Relaxed surfaces of NaWO4F8VRb4 (Cm)

Miller indices refer to the conventional cell with roughly a = 10.4 Å, b = 6.0 Å, c = 10.3 Å, beta = 109.5°. A slab's termination, or an adsorbate's site, needn't be the most stable one. Unless it was free, the lattice is the bulk crystal's, which may come from another functional.

A (001) slab (16 F, 2 Na, 8 O, 8 Rb, 2 V and 2 W atoms), relaxed in r2SCAN+rVV10 with the first 19 atoms held:
38
Lattice="5.9152 0 0 -2.9441 5.1304 0 0 0 33.2853" pbc="T T F"
Na 0 0 12.151
F 0.016 1.883 13.341
F -1.302 4.18 13.307
F 1.345 4.179 13.341
Rb 2.914 1.738 13.357
V -0.126 3.499 14.688
O -1.321 2.704 15.481
F 1.336 2.652 15.491
O -0.032 4.931 15.481
Rb 5.833 0.047 15.728
Rb 2.946 1.72 17.558
O -0.02 1.877 18.216
O 1.333 4.214 18.216
F -1.428 4.252 18.191
W 0.046 3.399 19.042
F -1.418 2.734 20.341
F -0.106 4.999 20.341
F 1.215 2.722 20.448
Rb 5.867 0.028 20.603
Rb -2.849 5.075 8.26
O 3.007 0.119 8.541
F 1.638 2.477 8.453
O 4.365 2.463 8.541
W 3.089 1.636 9.386
F 1.584 0.983 10.646
F 2.907 3.267 10.646
F 4.28 0.947 10.772
Rb 0.041 3.402 11.043
Na 2.887 1.753 21.804
F 1.255 0.815 22.918
F 4.532 0.801 22.886
F 2.889 3.636 22.918
Rb -0.118 3.494 23.044
V 5.708 0.12 24.297
O -0.127 1.551 25.082
F -1.709 4.415 25.08
O 1.562 4.469 25.082
Rb 2.794 1.807 25.362

A (11-1) slab (24 F, 3 Na, 12 O, 12 Rb, 3 V and 3 W atoms), relaxed in r2SCAN+rVV10 with the first 21 atoms held:
57
Lattice="5.9152 0 0 -0.0879 10.183 0 0 0 29.8347" pbc="T T F"
Rb -0.025 6.32 12.204
Rb 2.896 9.754 12.791
F 5.782 9.56 13.028
F 2.96 2.288 13.446
Rb 5.858 2.351 13.578
Rb 2.862 5.148 14.388
F 4.46 7.779 14.445
O 1.306 7.815 14.473
O 5.856 4.997 14.703
W 0.019 8.864 14.968
F 1.276 0.233 15.141
F 4.558 0.128 15.165
Na 2.944 1.789 15.618
F 1.318 3.227 16.121
F 4.586 3.195 16.132
V 5.762 4.723 16.317
O -0.047 8.589 16.678
O 4.567 5.735 16.804
F 1.309 5.762 16.849
Rb 2.919 8.021 17.044
Rb 0.012 1.271 17.631
Rb -0.024 8.186 8.024
F 2.866 8.054 8.175
F 0.008 0.596 8.651
Rb 2.952 0.65 8.901
F 1.52 6.112 9.417
O 4.325 6.148 9.462
Rb 5.808 3.39 9.646
O 2.897 3.242 9.853
W 3.008 7.132 10.013
F 1.543 8.593 10.313
F 4.182 8.682 10.307
Na 0.005 0.057 10.833
F 1.636 1.48 11.296
F 4.288 1.503 11.26
V 2.809 3.019 11.481
O 2.936 6.78 11.703
O 1.605 4.031 11.93
F 4.28 4.052 11.968
F 2.914 1.007 17.83
F -0.019 3.995 18.256
Rb 2.883 3.975 18.422
Rb 5.848 6.823 19.244
F 1.507 9.46 19.344
O 2.835 6.773 19.441
O 4.257 9.517 19.367
W 3.063 0.403 19.861
F 1.569 1.8 19.928
F 4.233 1.945 19.948
Na -0.026 3.512 20.468
F 1.69 4.813 20.814
F 4.169 4.827 20.972
V 2.883 6.284 21
O 2.982 0.122 21.558
F 4.371 7.201 21.617
O 1.785 7.148 21.835
Rb 0.036 9.3 21.972

A (111) slab (48 F, 6 Na, 24 O, 24 Rb, 6 V and 6 W atoms), relaxed in r2SCAN+rVV10 with the first 44 atoms held:
114
Lattice="11.8303 0 0 -0.061 11.8206 0 0 0 28.4098" pbc="T T F"
Na 2.883 8.908 12.12
Na 8.798 8.908 12.12
F 1.516 4.474 12.183
O 4.277 4.472 12.229
F 7.431 4.474 12.183
O 10.192 4.472 12.229
F 2.838 6.657 12.828
F 8.753 6.657 12.828
Rb 5.867 6.962 12.851
Rb 11.782 6.962 12.851
W 2.99 4.668 13.372
W 8.905 4.668 13.372
F 1.257 9.322 13.587
F 4.525 9.294 13.566
F 7.173 9.322 13.587
F 10.44 9.294 13.566
Rb 5.89 2.484 13.872
Rb 11.805 2.484 13.872
O 2.924 3.111 14.128
O 8.839 3.111 14.128
Rb 2.862 0.023 14.165
Rb 8.777 0.023 14.165
O 5.795 11.499 14.223
O 11.71 11.499 14.223
F 1.526 5.337 14.669
F 7.442 5.337 14.669
F 4.159 5.417 14.742
F 10.075 5.417 14.742
V 5.701 10.02 14.924
V 11.616 10.02 14.924
F 5.843 7.984 15.453
F 11.758 7.984 15.453
Rb 2.826 7.912 15.58
Rb 8.741 7.912 15.58
O 4.506 10.202 16.032
O 10.421 10.202 16.032
F 1.248 10.179 16.08
F 7.163 10.179 16.08
Na 5.827 5.919 16.29
Na 11.742 5.919 16.29
O 1.306 1.483 16.399
F 4.46 1.486 16.353
O 7.221 1.483 16.399
F 10.375 1.486 16.353
F 4.536 7.401 7.937
F 10.438 7.49 7.908
O 7.317 7.379 8.025
O 1.393 7.551 8.009
Na 11.761 11.747 8.165
F 11.698 9.66 8.677
Rb 3.151 10 8.704
Rb 8.707 9.982 8.706
F 5.87 9.511 8.82
W 6 7.537 9.13
W 0.064 7.65 9.103
F 1.676 0.497 9.261
F 7.588 0.509 9.387
F 10.233 0.521 9.353
F 4.269 0.537 9.502
O -0.006 6.021 9.728
Rb 2.981 5.622 9.842
Rb 8.887 5.594 9.845
O 5.889 5.915 9.78
O 8.858 2.735 9.999
O 2.873 2.752 9.983
Rb 5.824 2.858 10.036
Rb 11.734 3.021 10.229
F 10.412 8.228 10.436
F 4.494 8.11 10.48
F 1.199 8.322 10.543
F 7.176 8.155 10.578
V 8.732 1.238 10.678
V 2.832 1.252 10.656
F 2.866 10.947 11.234
F 8.827 10.972 11.231
Rb 5.811 10.916 11.391
Rb 11.733 10.866 11.473
O 1.6 1.357 11.747
F 10.216 1.35 11.833
O 7.568 1.423 11.818
F 4.231 1.42 11.887
F 11.753 3.671 16.941
F 5.741 3.665 16.97
Rb 2.88 4 16.99
Rb 8.801 4.022 17.137
W 0.015 1.673 17.56
W 5.941 1.678 17.559
F 1.551 6.306 17.728
F 4.197 6.349 17.705
F 7.413 6.432 17.725
F 10.145 6.41 17.676
Rb 2.85 11.302 17.977
Rb 8.764 11.339 18.052
O 5.853 0.108 18.288
O 11.776 0.104 18.29
O 8.734 8.613 18.34
Rb 5.722 8.79 18.316
Rb 11.648 8.76 18.329
O 2.786 8.548 18.411
F 4.4 2.32 18.814
F 10.466 2.434 18.773
F 1.228 2.406 18.925
F 7.02 2.48 18.908
V 2.72 7.052 19.125
V 8.605 7.164 19.15
F 8.733 5.222 19.542
F 2.904 4.987 19.595
Rb 5.874 5.1 19.712
Rb 11.488 5.066 19.708
Na 2.9 3 20.187
O 1.504 7.185 20.183
F 4.194 7.211 20.201
O 7.39 7.417 20.187
F 10.09 7.352 20.213
